Relaxed structures: Ia-3 Lu2O3(110) on Fm-3m BaTe(100)

2 cells of Lu2O3(110) on 6 of BaTe(100), with [001] along [011]; the film is strained by +2.8% and −3.0% in the plane and +0.5% along its normal. The learned potential PET-MAD placed the film on the substrate, for up to three pairs of terminations. DFT then relaxed up to 6 Å on each side of the interface, with the rest of the substrate held and the rest of the film rigid, and the same atoms of each slab alone.

The interface (36 Ba, 80 Lu, 120 O and 36 Te atoms), relaxed in r2SCAN+rVV10:
272
Lattice="9.9285 0 0 0 14.8927 0 0 0 50.4" pbc="T T F"
Te 0.005 0.005 6.682
Te 4.969 0.005 6.682
Te 0.005 4.969 6.682
Te 4.969 4.969 6.682
Te 0.005 9.933 6.682
Te 4.969 9.933 6.682
Ba 2.488 2.485 6.761
Ba 7.453 2.485 6.761
Ba 2.488 7.449 6.761
Ba 7.453 7.449 6.761
Ba 2.488 12.414 6.761
Ba 7.453 12.414 6.761
Ba 0.006 0.006 10.163
Ba 4.971 0.006 10.163
Te 2.486 2.488 10.183
Te 7.45 2.488 10.183
Ba 0.006 4.97 10.163
Ba 4.971 4.97 10.163
Te 2.486 7.453 10.183
Te 7.45 7.453 10.183
Ba 0.006 9.934 10.163
Ba 4.971 9.934 10.163
Te 2.486 12.417 10.183
Te 7.45 12.417 10.183
Te 0 0 13.685
Te 4.964 0 13.685
Ba 2.482 2.482 13.685
Ba 7.446 2.482 13.685
Te 0 4.964 13.685
Te 4.964 4.964 13.685
Ba 2.482 7.446 13.685
Ba 7.446 7.446 13.685
Te 0 9.928 13.685
Te 4.964 9.928 13.685
Ba 2.482 12.411 13.685
Ba 7.446 12.411 13.685
Ba 0 0 17.195
Ba 4.964 0 17.195
Te 2.482 2.482 17.195
Te 7.446 2.482 17.195
Ba 0 4.964 17.195
Ba 4.964 4.964 17.195
Te 2.482 7.446 17.195
Te 7.446 7.446 17.195
Ba 0 9.928 17.195
Ba 4.964 9.928 17.195
Te 2.482 12.411 17.195
Te 7.446 12.411 17.195
Ba 2.513 7.447 20.597
Ba 2.474 12.39 20.621
Ba 7.461 12.391 20.626
Ba 7.455 2.483 20.723
Ba 7.419 7.436 20.667
Te 4.975 9.93 20.73
Te 9.927 9.908 20.667
Te 4.978 14.861 20.709
Ba 2.488 2.449 20.785
Te 0.016 4.962 20.759
Te 4.958 4.961 20.833
Te 9.923 14.875 20.823
Te 2.447 7.566 23.926
Te 2.478 12.335 24.026
Te 7.476 12.264 24.017
Te 7.497 7.454 24.133
Te 7.408 2.542 24.191
Ba 9.884 9.895 24.165
Ba 4.989 14.683 24.208
Te 2.633 2.335 24.335
Ba 0.139 5.035 24.32
Ba 4.938 9.949 24.511
Ba 4.894 5.237 24.603
Ba 9.753 14.627 24.688
O 5.681 13.831 26.745
O 0.738 6.109 26.769
O 6.418 10.143 26.833
Lu 2.067 8.068 26.92
O 3.469 9.781 26.866
O 0.726 10.019 26.899
Lu 2.143 11.586 26.868
Lu 7.273 3.959 26.974
O 6.303 5.928 27.087
O 3.475 6.525 27.139
Lu 6.936 8.046 27.06
Lu 7.241 12.229 27.115
O 1.325 13.643 27.058
O 8.41 14.085 27.072
Lu 2.017 0.816 27.169
Lu 6.959 0.753 27.151
O 5.764 2.642 27.248
O 1.469 2.808 27.207
O 8.463 2.197 27.312
Lu 2.29 4.701 27.39
O 8.476 8.064 28.408
Lu 4.841 10.24 28.442
O 3.535 0.617 28.487
O 3.368 12.002 28.531
O 8.41 4.59 28.625
O 8.868 11.748 28.616
Lu 9.855 2.825 28.679
Lu 4.837 6.221 28.729
Lu 9.775 6.315 28.738
Lu 4.79 13.72 28.718
Lu 9.764 13.746 28.699
O 3.902 4.27 28.787
O 5.736 8.242 28.811
O 0.811 0.815 28.937
O 1.273 8.033 28.937
Lu 9.757 9.776 28.913
O 6.12 12.004 28.973
O 6.178 0.515 29.089
Lu 4.78 2.32 29.075
O 1.17 4.676 29.177
Lu 2.351 0.402 30.417
Lu 7.296 7.897 30.372
O 3.909 9.934 30.416
O 8.342 13.959 30.444
O 8.826 2.5 30.518
O 6.123 5.981 30.535
O 3.392 6.53 30.459
O 1.15 13.396 30.521
Lu 7.627 4.443 30.627
Lu 2.713 4.457 30.646
O 1.141 10.314 30.616
Lu 2.668 11.854 30.593
Lu 7.649 11.889 30.555
O 6.118 2.887 30.688
O 8.829 6.407 30.738
O 8.338 9.795 30.684
O 3.885 13.777 30.72
Lu 7.32 0.953 30.849
O 3.348 2.322 30.787
Lu 2.353 8.402 30.798
O 1.146 4.342 32.096
O 6.11 11.788 32.096
O 1.28 0.842 32.188
Lu 4.82 6.529 32.181
O 6.244 8.288 32.188
Lu 9.784 13.976 32.181
O 5.754 0.559 32.325
O 0.79 8.005 32.325
Lu 4.826 2.565 32.408
Lu 9.793 2.567 32.408
Lu 4.828 10.013 32.408
Lu 9.79 10.012 32.408
O 3.898 4.575 32.493
O 8.862 12.022 32.493
O 8.375 4.289 32.628
Lu 9.799 6.05 32.634
O 3.411 11.735 32.628
Lu 4.835 13.496 32.634
O 8.509 0.788 32.721
O 3.545 8.234 32.721
Lu 2.341 4.178 33.991
Lu 7.306 11.624 33.991
O 6.284 2.791 34.08
O 5.781 6.209 34.084
O 1.32 10.238 34.08
O 0.817 13.656 34.084
Lu 2.019 0.701 34.229
Lu 6.964 0.7 34.226
O 3.543 2.239 34.156
Lu 2 8.146 34.226
Lu 6.984 8.147 34.229
O 8.507 9.685 34.156
O 8.501 6.614 34.3
O 3.537 14.06 34.3
O 0.808 2.646 34.371
O 1.318 6.05 34.374
O 5.772 10.092 34.371
O 6.282 13.497 34.374
Lu 7.314 4.674 34.462
Lu 2.349 12.12 34.462
O 8.499 0.622 35.737
O 3.535 8.068 35.737
Lu 4.841 2.812 35.814
O 3.41 4.581 35.82
Lu 9.805 10.258 35.814
O 8.374 12.027 35.82
O 8.877 4.283 35.962
Lu 4.828 6.291 36.047
Lu 9.791 6.292 36.045
O 3.913 11.729 35.962
Lu 4.827 13.739 36.045
Lu 9.792 13.737 36.047
O 5.74 0.855 36.128
O 0.775 8.301 36.128
O 1.279 0.553 36.27
Lu 9.778 2.325 36.276
O 6.243 7.999 36.27
Lu 4.814 9.771 36.276
O 6.119 4.511 36.356
O 1.155 11.958 36.356
Lu 7.304 0.461 37.627
Lu 2.34 7.908 37.627
O 3.88 2.486 37.72
O 8.336 6.528 37.718
O 8.844 9.932 37.72
O 3.372 13.974 37.718
O 1.152 5.963 37.79
O 6.116 13.409 37.79
O 1.147 2.892 37.937
Lu 2.672 4.431 37.862
Lu 7.656 4.436 37.866
O 6.111 10.338 37.937
Lu 2.692 11.882 37.866
Lu 7.636 11.877 37.862
O 8.334 2.341 38.011
O 3.87 6.375 38.008
O 3.369 9.788 38.011
O 8.835 13.821 38.008
Lu 2.349 0.955 38.1
Lu 7.314 8.401 38.1
O 6.111 4.349 39.371
O 1.147 11.796 39.371
O 6.272 0.832 39.488
Lu 9.793 6.542 39.49
O 1.308 8.279 39.488
Lu 4.829 13.988 39.49
O 0.772 0.569 39.616
O 5.736 8.015 39.616
Lu 4.828 2.558 39.683
Lu 9.803 2.578 39.697
Lu 4.839 10.024 39.697
Lu 9.792 10.005 39.683
O 8.874 4.584 39.773
O 3.909 12.03 39.773
O 3.39 4.277 39.945
Lu 4.838 6.035 39.897
O 8.354 11.723 39.945
Lu 9.802 13.481 39.897
O 3.521 0.798 40.027
O 8.485 8.244 40.027
Lu 7.348 4.168 41.312
Lu 2.383 11.614 41.312
O 8.507 2.273 41.416
O 1.308 2.826 41.431
O 0.847 6.205 41.4
O 3.543 9.719 41.416
O 6.272 10.272 41.431
O 5.811 13.651 41.4
Lu 1.982 0.749 41.628
Lu 7.039 0.691 41.583
O 5.78 2.601 41.638
Lu 2.075 8.137 41.583
Lu 6.946 8.195 41.628
O 0.816 10.048 41.638
O 6.306 6.076 41.652
O 3.589 6.551 41.663
O 1.342 13.522 41.652
O 8.553 13.997 41.663
Lu 2.425 4.63 41.959
Lu 7.39 12.076 41.959
O 3.55 0.652 43.051
Lu 9.832 2.894 43.096
O 8.384 4.589 43.102
O 8.514 8.099 43.051
Lu 4.867 10.341 43.096
O 3.42 12.036 43.102
Lu 4.946 6.265 43.207
Lu 9.91 13.712 43.207
Lu 9.823 6.259 43.277
Lu 4.859 13.705 43.277
O 0.491 0.845 43.387
Lu 4.845 2.203 43.432
O 4.139 4.268 43.362
O 5.455 8.291 43.387
Lu 9.809 9.649 43.432
O 9.103 11.714 43.362
O 6.249 0.602 43.582
O 1.285 8.048 43.582
O 1.125 4.541 43.655
O 6.089 11.988 43.655

The strained slab of Ia-3 Lu2O3(110) alone (80 Lu and 120 O atoms), relaxed in r2SCAN+rVV10:
200
Lattice="9.9285 0 0 0 14.8927 0 0 0 30.24" pbc="T T F"
O 0.789 6.281 6.746
O 5.754 13.727 6.746
Lu 7.195 4.041 6.847
Lu 2.231 11.487 6.847
O 8.44 2.299 6.875
O 1.586 2.758 6.863
O 3.476 9.746 6.875
O 6.55 10.205 6.863
Lu 1.956 0.694 7.048
Lu 6.967 0.663 7.013
O 6.408 6.055 7.009
Lu 2.003 8.11 7.013
Lu 6.92 8.14 7.048
O 1.444 13.501 7.009
O 5.764 2.601 7.053
O 3.438 6.607 7.15
O 0.8 10.048 7.053
O 8.402 14.054 7.15
Lu 2.284 4.765 7.201
Lu 7.248 12.211 7.201
O 3.514 0.609 8.358
Lu 9.829 2.798 8.384
O 8.478 8.056 8.358
Lu 4.865 10.244 8.384
O 8.36 4.528 8.493
O 3.396 11.975 8.493
O 3.906 4.276 8.643
Lu 4.845 6.224 8.626
Lu 9.755 6.282 8.642
O 8.87 11.722 8.643
Lu 4.791 13.729 8.642
Lu 9.809 13.67 8.626
O 0.801 0.81 8.76
O 5.765 8.256 8.76
Lu 4.782 2.319 8.923
Lu 9.746 9.765 8.923
O 6.199 0.543 8.966
O 1.153 4.576 8.985
O 1.234 7.99 8.966
O 6.117 12.022 8.985
Lu 2.351 0.416 10.312
O 8.884 2.474 10.345
Lu 7.315 7.862 10.312
O 3.92 9.921 10.345
O 3.401 6.508 10.376
O 8.366 13.954 10.376
Lu 2.702 4.438 10.52
Lu 7.643 4.404 10.529
O 6.139 5.958 10.454
Lu 2.679 11.851 10.529
Lu 7.666 11.884 10.52
O 1.175 13.405 10.454
O 6.125 2.869 10.579
O 8.844 6.357 10.649
O 1.16 10.315 10.579
O 3.879 13.804 10.649
Lu 7.338 0.943 10.745
O 3.367 2.321 10.665
Lu 2.374 8.389 10.745
O 8.331 9.767 10.665
O 1.156 4.329 12.011
O 6.12 11.775 12.011
O 1.29 0.829 12.103
Lu 4.83 6.517 12.096
O 6.254 8.276 12.103
Lu 9.795 13.963 12.096
O 5.764 0.546 12.24
O 0.8 7.992 12.24
Lu 4.837 2.553 12.324
Lu 9.803 2.554 12.323
Lu 4.838 10 12.323
Lu 9.801 9.999 12.324
O 3.908 4.563 12.408
O 8.872 12.009 12.408
O 8.386 4.276 12.543
Lu 9.81 6.037 12.55
O 3.421 11.722 12.543
Lu 4.845 13.483 12.55
O 8.519 0.775 12.636
O 3.555 8.222 12.636
Lu 2.352 4.165 13.907
Lu 7.316 11.611 13.907
O 6.294 2.778 13.995
O 5.791 6.197 13.999
O 1.33 10.225 13.995
O 0.827 13.643 13.999
Lu 2.03 0.688 14.145
Lu 6.974 0.687 14.142
O 3.553 2.226 14.071
Lu 2.01 8.133 14.142
Lu 6.994 8.135 14.145
O 8.518 9.673 14.071
O 8.511 6.601 14.215
O 3.547 14.047 14.215
O 0.818 2.633 14.287
O 1.328 6.038 14.29
O 5.783 10.079 14.287
O 6.292 13.484 14.29
Lu 7.324 4.661 14.377
Lu 2.36 12.108 14.377
O 8.509 0.609 15.652
Lu 4.851 2.799 15.729
O 3.421 4.568 15.736
O 3.545 8.055 15.652
Lu 9.815 10.245 15.729
O 8.385 12.014 15.736
O 8.887 4.27 15.877
O 3.923 11.716 15.877
O 5.75 0.842 16.044
Lu 4.838 6.278 15.962
Lu 9.802 6.28 15.961
O 0.786 8.289 16.044
Lu 4.837 13.726 15.961
Lu 9.802 13.724 15.962
O 1.289 0.54 16.186
Lu 9.788 2.312 16.192
O 6.253 7.986 16.186
Lu 4.824 9.758 16.192
O 6.129 4.499 16.271
O 1.165 11.945 16.271
Lu 7.315 0.449 17.543
Lu 2.35 7.895 17.543
O 3.89 2.473 17.635
O 8.346 6.515 17.634
O 8.855 9.919 17.635
O 3.382 13.961 17.634
O 1.162 5.95 17.705
O 6.127 13.396 17.705
Lu 2.682 4.418 17.777
Lu 7.667 4.423 17.781
Lu 2.702 11.87 17.781
Lu 7.646 11.865 17.777
O 8.344 2.329 17.926
O 1.157 2.879 17.853
O 3.881 6.362 17.924
O 3.38 9.775 17.926
O 6.121 10.325 17.853
O 8.845 13.808 17.924
Lu 2.36 0.942 18.016
Lu 7.324 8.389 18.016
O 6.122 4.337 19.286
O 1.157 11.783 19.286
O 6.282 0.82 19.403
Lu 9.803 6.529 19.406
O 1.318 8.266 19.403
Lu 4.839 13.976 19.406
O 0.782 0.556 19.531
O 5.746 8.003 19.531
Lu 4.838 2.546 19.598
Lu 9.813 2.565 19.613
Lu 4.849 10.012 19.613
Lu 9.803 9.992 19.598
O 8.884 4.571 19.688
O 3.92 12.018 19.688
Lu 4.848 6.022 19.813
Lu 9.812 13.468 19.813
O 3.531 0.785 19.943
O 3.4 4.264 19.86
O 8.496 8.231 19.943
O 8.364 11.711 19.86
Lu 7.358 4.155 21.227
Lu 2.394 11.601 21.227
O 8.518 2.26 21.331
O 1.318 2.813 21.346
O 0.857 6.192 21.315
O 3.553 9.706 21.331
O 6.282 10.259 21.346
O 5.821 13.639 21.315
Lu 1.992 0.736 21.543
Lu 7.05 0.678 21.498
Lu 2.085 8.124 21.498
Lu 6.956 8.183 21.543
O 5.79 2.588 21.554
O 6.316 6.063 21.568
O 3.599 6.538 21.578
O 0.826 10.035 21.554
O 1.352 13.51 21.568
O 8.563 13.985 21.578
Lu 2.436 4.617 21.875
Lu 7.4 12.064 21.875
O 3.56 0.64 22.966
Lu 9.842 2.882 23.012
O 8.394 4.577 23.018
O 8.524 8.086 22.966
Lu 4.878 10.328 23.012
O 3.43 12.023 23.018
Lu 4.956 6.253 23.122
Lu 9.921 13.699 23.122
Lu 9.833 6.246 23.192
Lu 4.869 13.693 23.192
O 0.501 0.832 23.302
Lu 4.855 2.19 23.347
O 4.149 4.255 23.277
O 5.466 8.278 23.302
Lu 9.819 9.636 23.347
O 9.114 11.701 23.277
O 6.259 0.589 23.498
O 1.295 8.035 23.498
O 1.135 4.529 23.57
O 6.099 11.975 23.57

The interface (36 Ba, 80 Lu, 120 O and 36 Te atoms), relaxed in r2SCAN+rVV10:
272
Lattice="9.9285 0 0 0 14.8927 0 0 0 50.4" pbc="T T F"
Te 0.005 0.005 6.732
Te 4.969 0.005 6.732
Te 0.005 4.969 6.732
Te 4.969 4.969 6.732
Te 0.005 9.933 6.732
Te 4.969 9.933 6.732
Ba 2.488 2.485 6.812
Ba 7.453 2.485 6.812
Ba 2.488 7.449 6.812
Ba 7.453 7.449 6.812
Ba 2.488 12.414 6.812
Ba 7.453 12.414 6.812
Ba 0.006 0.006 10.213
Ba 4.971 0.006 10.213
Te 2.486 2.488 10.233
Te 7.45 2.488 10.233
Ba 0.006 4.97 10.213
Ba 4.971 4.97 10.213
Te 2.486 7.453 10.233
Te 7.45 7.453 10.233
Ba 0.006 9.934 10.213
Ba 4.971 9.934 10.213
Te 2.486 12.417 10.233
Te 7.45 12.417 10.233
Te 0 0 13.735
Te 4.964 0 13.735
Ba 2.482 2.482 13.735
Ba 7.446 2.482 13.735
Te 0 4.964 13.735
Te 4.964 4.964 13.735
Ba 2.482 7.446 13.735
Ba 7.446 7.446 13.735
Te 0 9.928 13.735
Te 4.964 9.928 13.735
Ba 2.482 12.411 13.735
Ba 7.446 12.411 13.735
Ba 0 0 17.245
Ba 4.964 0 17.245
Te 2.482 2.482 17.245
Te 7.446 2.482 17.245
Ba 0 4.964 17.245
Ba 4.964 4.964 17.245
Te 2.482 7.446 17.245
Te 7.446 7.446 17.245
Ba 0 9.928 17.245
Ba 4.964 9.928 17.245
Te 2.482 12.411 17.245
Te 7.446 12.411 17.245
Ba 2.472 12.419 20.633
Ba 7.438 7.449 20.672
Ba 2.506 7.463 20.681
Te 4.975 9.943 20.735
Ba 7.468 12.41 20.719
Te 4.982 0.014 20.817
Ba 2.474 2.481 20.782
Ba 7.471 2.492 20.845
Te 0.005 4.997 20.772
Te 0.004 9.923 20.752
Te 4.963 4.956 20.892
Te 9.921 14.875 20.865
Te 7.37 7.438 24.038
Te 2.557 12.317 23.963
Te 2.55 7.641 24.096
Te 2.305 2.482 24.206
Ba 5.107 9.945 24.244
Te 7.381 12.366 24.154
Ba 0.084 5.227 24.301
Ba 0.052 9.94 24.425
Ba 4.904 14.881 24.393
Te 7.653 2.504 24.513
Ba 0.015 14.593 24.626
Ba 4.801 5.113 24.678
O 8.861 9.831 26.703
O 9.192 6.112 26.754
O 4.094 13.89 26.808
O 4.017 2.381 26.911
Lu 2.625 12.234 26.908
Lu 7.652 4.605 27.032
O 3.397 5.978 27.001
Lu 7.554 8.099 27.013
Lu 2.708 8.044 27.131
O 6.18 9.803 27.142
O 1.859 10.109 27.059
O 8.313 13.701 27.064
Lu 2.672 0.751 27.178
Lu 7.641 11.589 27.214
O 1.32 13.822 27.215
Lu 7.651 0.821 27.307
O 6.357 6.199 27.323
Lu 2.688 3.974 27.405
O 1.301 2.313 27.481
O 6.835 2.754 27.615
Lu 0.201 9.727 28.474
Lu 5.135 2.273 28.717
O 1.393 7.816 28.72
O 4.127 8.289 28.663
O 3.619 11.787 28.706
O 9.089 0.907 28.789
O 8.64 4.368 28.817
Lu 4.793 6.18 28.796
Lu 9.82 6.23 28.815
Lu 4.843 13.679 28.847
Lu 9.733 13.695 28.771
O 6.341 0.342 28.857
O 8.562 8.126 28.905
O 9.061 11.597 28.887
O 6.338 12.092 28.899
O 1.381 4.685 29.004
Lu 5.165 10.211 29.022
O 3.602 0.66 29.052
O 4.082 4.133 29.064
Lu 0.205 2.801 29.175
O 1.353 13.571 30.333
O 6.323 6.144 30.353
Lu 2.669 8.358 30.448
O 1.221 10.098 30.416
Lu 7.652 0.918 30.515
O 6.237 2.664 30.533
O 1.763 2.371 30.646
O 6.703 9.812 30.563
Lu 2.656 4.396 30.718
Lu 7.625 4.395 30.712
O 3.583 6.394 30.747
Lu 2.652 11.818 30.672
Lu 7.632 11.81 30.652
O 8.544 13.803 30.737
Lu 2.635 0.377 30.928
O 9.045 6.128 30.9
Lu 7.619 7.844 30.877
O 3.956 10.038 30.942
O 4.072 13.516 30.908
O 8.91 2.616 31.032
O 6.675 0.566 32.348
O 1.202 4.608 32.347
Lu 5.134 5.988 32.256
O 1.71 8.012 32.348
O 6.166 12.055 32.347
Lu 0.17 13.435 32.256
O 3.946 4.043 32.418
O 8.911 11.49 32.418
Lu 0.522 2.517 32.494
Lu 5.466 2.511 32.491
Lu 0.502 9.958 32.491
Lu 5.486 9.963 32.494
O 1.2 0.422 32.639
O 3.941 0.973 32.566
O 6.665 4.455 32.637
O 6.164 7.868 32.639
O 8.905 8.419 32.566
O 1.7 11.902 32.637
Lu 0.179 6.482 32.729
Lu 5.144 13.928 32.729
O 8.905 2.422 33.999
O 3.94 9.869 33.999
Lu 2.65 4.61 34.085
O 4.074 6.369 34.092
Lu 7.614 12.056 34.085
O 9.038 13.815 34.092
O 8.549 6.086 34.228
O 3.584 13.532 34.228
Lu 2.656 0.646 34.312
Lu 7.623 0.647 34.311
Lu 2.658 8.093 34.311
Lu 7.62 8.092 34.312
O 1.728 2.656 34.396
O 6.692 10.102 34.396
O 6.205 2.369 34.532
Lu 7.629 4.13 34.538
O 1.241 9.816 34.532
Lu 2.665 11.576 34.538
O 1.375 6.315 34.624
O 6.339 13.761 34.624
Lu 0.171 2.259 35.895
Lu 5.136 9.705 35.895
O 4.114 0.872 35.983
O 3.611 4.29 35.988
O 9.078 8.318 35.983
O 8.575 11.736 35.988
O 1.373 0.32 36.059
Lu 4.814 6.228 36.133
Lu 9.758 6.227 36.13
O 6.337 7.766 36.059
Lu 4.794 13.673 36.13
Lu 9.778 13.674 36.133
O 6.331 4.694 36.203
O 1.367 12.141 36.203
O 8.567 0.726 36.275
O 9.076 4.131 36.278
O 3.602 8.173 36.275
O 4.112 11.577 36.278
Lu 5.144 2.755 36.365
Lu 0.179 10.201 36.365
O 1.365 6.149 37.64
O 6.329 13.595 37.64
Lu 2.671 0.892 37.718
O 1.24 2.661 37.724
Lu 7.635 8.339 37.718
O 6.205 10.108 37.724
O 6.707 2.363 37.865
Lu 7.621 4.373 37.949
O 1.743 9.81 37.865
Lu 2.657 11.819 37.949
Lu 2.658 4.371 37.95
O 8.534 6.382 38.032
Lu 7.622 11.818 37.95
O 3.57 13.828 38.032
Lu 7.608 0.405 38.18
O 4.073 6.08 38.174
Lu 2.644 7.852 38.18
O 9.037 13.526 38.174
O 3.949 2.592 38.259
O 8.913 10.038 38.259
O 1.706 0.563 39.636
O 6.14 4.605 39.626
Lu 0.188 5.984 39.561
O 6.671 8.009 39.636
O 1.176 12.052 39.626
Lu 5.152 13.431 39.561
O 8.903 4.049 39.718
O 3.939 11.496 39.718
O 8.912 0.97 39.838
Lu 0.504 2.519 39.765
Lu 5.482 2.49 39.787
O 3.947 8.416 39.838
Lu 0.517 9.937 39.787
Lu 5.468 9.965 39.765
O 6.175 0.416 39.92
O 1.211 7.863 39.92
O 1.751 4.455 39.959
Lu 5.129 6.502 39.99
O 6.715 11.902 39.959
Lu 0.165 13.948 39.99
O 3.929 2.362 41.324
O 8.893 9.809 41.324
Lu 7.571 4.598 41.4
O 8.995 6.381 41.359
Lu 2.607 12.045 41.4
O 4.031 13.827 41.359
O 3.577 6.113 41.567
O 8.541 13.56 41.567
Lu 2.605 0.645 41.685
Lu 7.63 0.706 41.72
O 6.682 2.653 41.673
Lu 7.569 8.091 41.685
Lu 2.665 8.152 41.72
O 1.718 10.1 41.673
O 1.177 2.391 41.825
O 6.141 9.837 41.825
Lu 2.669 4.136 41.959
O 6.297 6.307 41.957
Lu 7.633 11.582 41.959
O 1.333 13.753 41.957
Lu 5.05 2.167 43.15
Lu 0.086 9.614 43.15
O 6.215 0.328 43.204
O 1.25 7.775 43.204
O 8.51 4.312 43.299
Lu 4.748 6.229 43.3
Lu 9.734 6.254 43.342
O 3.546 11.758 43.299
Lu 4.77 13.701 43.342
Lu 9.712 13.675 43.3
O 9.174 0.855 43.381
O 4.21 8.301 43.381
Lu 0.035 2.875 43.509
O 4.351 4.17 43.51
O 1.287 4.624 43.487
Lu 5 10.321 43.509
O 9.316 11.617 43.51
O 6.251 12.07 43.487
O 3.539 0.659 43.602
O 8.503 8.105 43.602

The strained slab of Ia-3 Lu2O3(110) alone (80 Lu and 120 O atoms), relaxed in r2SCAN+rVV10:
200
Lattice="9.9285 0 0 0 14.8927 0 0 0 30.24" pbc="T T F"
O 3.926 2.389 6.756
O 9.02 6.354 6.818
O 8.891 9.835 6.756
O 4.056 13.8 6.818
Lu 7.633 4.759 6.967
O 3.274 6.099 7.033
Lu 2.669 12.206 6.967
O 8.238 13.546 7.033
Lu 2.698 0.697 7.126
O 6.933 2.683 7.077
Lu 7.662 8.143 7.126
O 1.969 10.13 7.077
Lu 7.719 0.673 7.192
Lu 2.754 8.119 7.192
O 1.286 2.346 7.306
Lu 2.711 4.046 7.312
O 6.251 9.793 7.306
Lu 7.675 11.492 7.312
O 6.354 6.301 7.36
O 1.389 13.747 7.36
Lu 5.218 2.308 8.448
Lu 0.254 9.755 8.447
O 6.376 0.396 8.725
O 9.091 0.872 8.709
O 8.588 4.367 8.73
O 1.412 7.842 8.725
O 4.127 8.318 8.709
O 3.624 11.814 8.73
Lu 4.776 6.209 8.765
Lu 9.833 6.255 8.804
Lu 4.869 13.702 8.804
Lu 9.74 13.656 8.765
O 4.105 4.127 8.944
O 1.369 4.669 8.948
O 9.069 11.574 8.944
O 6.333 12.115 8.948
O 3.658 0.733 8.978
O 8.622 8.18 8.978
Lu 0.211 2.789 9.058
Lu 5.175 10.235 9.058
O 6.318 6.147 10.332
O 1.354 13.594 10.332
O 6.219 2.675 10.408
O 1.254 10.121 10.408
Lu 7.645 0.931 10.451
Lu 2.68 8.377 10.451
O 1.743 2.372 10.576
O 6.707 9.818 10.576
Lu 2.667 4.375 10.658
Lu 7.625 4.398 10.669
O 3.572 6.378 10.719
Lu 2.66 11.845 10.669
Lu 7.631 11.821 10.658
O 8.536 13.824 10.719
Lu 2.653 0.405 10.871
O 9.049 6.115 10.866
Lu 7.617 7.851 10.871
O 4.084 13.561 10.866
O 8.915 2.615 10.959
O 3.951 10.061 10.959
Lu 5.138 5.997 12.222
Lu 0.174 13.444 12.222
O 6.678 0.575 12.315
O 1.206 4.617 12.314
O 1.714 8.021 12.315
O 6.17 12.064 12.314
O 3.95 4.052 12.385
O 8.914 11.499 12.385
O 3.945 0.982 12.533
Lu 0.526 2.526 12.461
Lu 5.47 2.521 12.457
O 8.909 8.428 12.533
Lu 0.506 9.967 12.457
Lu 5.49 9.972 12.461
O 1.203 0.431 12.606
O 6.668 4.465 12.604
O 6.168 7.877 12.606
O 1.704 11.911 12.604
Lu 0.183 6.491 12.696
Lu 5.147 13.937 12.696
O 8.908 2.431 13.966
O 3.944 9.878 13.966
Lu 2.654 4.619 14.051
O 4.078 6.378 14.058
Lu 7.618 12.065 14.051
O 9.042 13.825 14.058
O 8.552 6.095 14.195
O 3.588 13.541 14.195
Lu 2.66 0.655 14.279
Lu 7.626 0.656 14.278
Lu 2.662 8.103 14.278
Lu 7.624 8.101 14.279
O 1.732 2.665 14.363
O 6.696 10.111 14.363
O 6.209 2.378 14.498
Lu 7.633 4.139 14.505
O 1.245 9.825 14.498
Lu 2.669 11.586 14.505
O 1.379 6.324 14.591
O 6.343 13.77 14.591
O 4.118 0.881 15.95
Lu 0.175 2.268 15.862
O 9.082 8.327 15.95
Lu 5.139 9.714 15.862
O 1.377 0.329 16.026
O 3.615 4.299 15.954
O 6.341 7.775 16.026
O 8.579 11.745 15.954
Lu 4.817 6.237 16.1
Lu 9.762 6.236 16.097
Lu 4.798 13.682 16.097
Lu 9.782 13.683 16.1
O 8.57 0.736 16.242
O 9.08 4.14 16.245
O 6.335 4.703 16.17
O 3.606 8.182 16.242
O 4.116 11.586 16.245
O 1.371 12.15 16.17
Lu 5.147 2.764 16.332
Lu 0.183 10.21 16.332
O 1.369 6.158 17.607
O 6.333 13.604 17.607
Lu 2.675 0.901 17.684
O 1.244 2.671 17.691
Lu 7.639 8.348 17.684
O 6.208 10.117 17.691
O 6.711 2.372 17.832
O 1.747 9.819 17.832
Lu 2.662 4.381 17.917
Lu 7.625 4.382 17.916
Lu 2.661 11.828 17.916
Lu 7.626 11.827 17.917
O 8.538 6.391 17.998
O 3.574 13.837 17.998
Lu 7.612 0.414 18.147
O 4.077 6.089 18.141
Lu 2.647 7.861 18.147
O 9.041 13.535 18.141
O 3.953 2.601 18.226
O 8.917 10.047 18.226
Lu 0.192 5.993 19.528
Lu 5.156 13.44 19.528
O 1.71 0.572 19.603
O 6.144 4.614 19.593
O 6.674 8.019 19.603
O 1.18 12.061 19.593
Lu 0.508 2.528 19.731
O 8.907 4.058 19.685
Lu 5.472 9.974 19.731
O 3.943 11.505 19.685
O 8.915 0.979 19.804
Lu 5.485 2.499 19.754
O 3.951 8.425 19.804
Lu 0.521 9.946 19.754
O 6.179 0.425 19.887
O 1.755 4.464 19.926
O 1.214 7.872 19.887
O 6.719 11.911 19.926
Lu 5.133 6.511 19.957
Lu 0.168 13.957 19.957
O 3.933 2.371 21.291
O 8.999 6.39 21.325
O 8.897 9.818 21.291
O 4.035 13.836 21.325
Lu 7.575 4.607 21.367
Lu 2.611 12.054 21.367
O 3.58 6.123 21.534
O 8.545 13.569 21.534
O 6.686 2.662 21.64
O 1.722 10.109 21.64
Lu 2.609 0.654 21.652
Lu 7.633 0.715 21.687
Lu 7.573 8.1 21.652
Lu 2.669 8.161 21.687
O 1.181 2.4 21.792
O 6.145 9.846 21.792
Lu 2.673 4.145 21.925
O 6.301 6.316 21.924
Lu 7.637 11.591 21.925
O 1.337 13.762 21.924
Lu 5.054 2.177 23.116
Lu 0.09 9.623 23.116
O 6.218 0.337 23.171
O 1.254 7.784 23.171
O 9.178 0.864 23.347
O 8.514 4.321 23.266
Lu 4.752 6.238 23.267
Lu 9.738 6.263 23.309
O 4.214 8.31 23.347
O 3.549 11.767 23.266
Lu 4.774 13.71 23.309
Lu 9.716 13.684 23.267
Lu 0.039 2.884 23.476
O 4.355 4.179 23.477
O 1.29 4.633 23.454
Lu 5.003 10.33 23.476
O 9.319 11.626 23.477
O 6.255 12.08 23.454
O 3.542 0.668 23.569
O 8.507 8.115 23.569
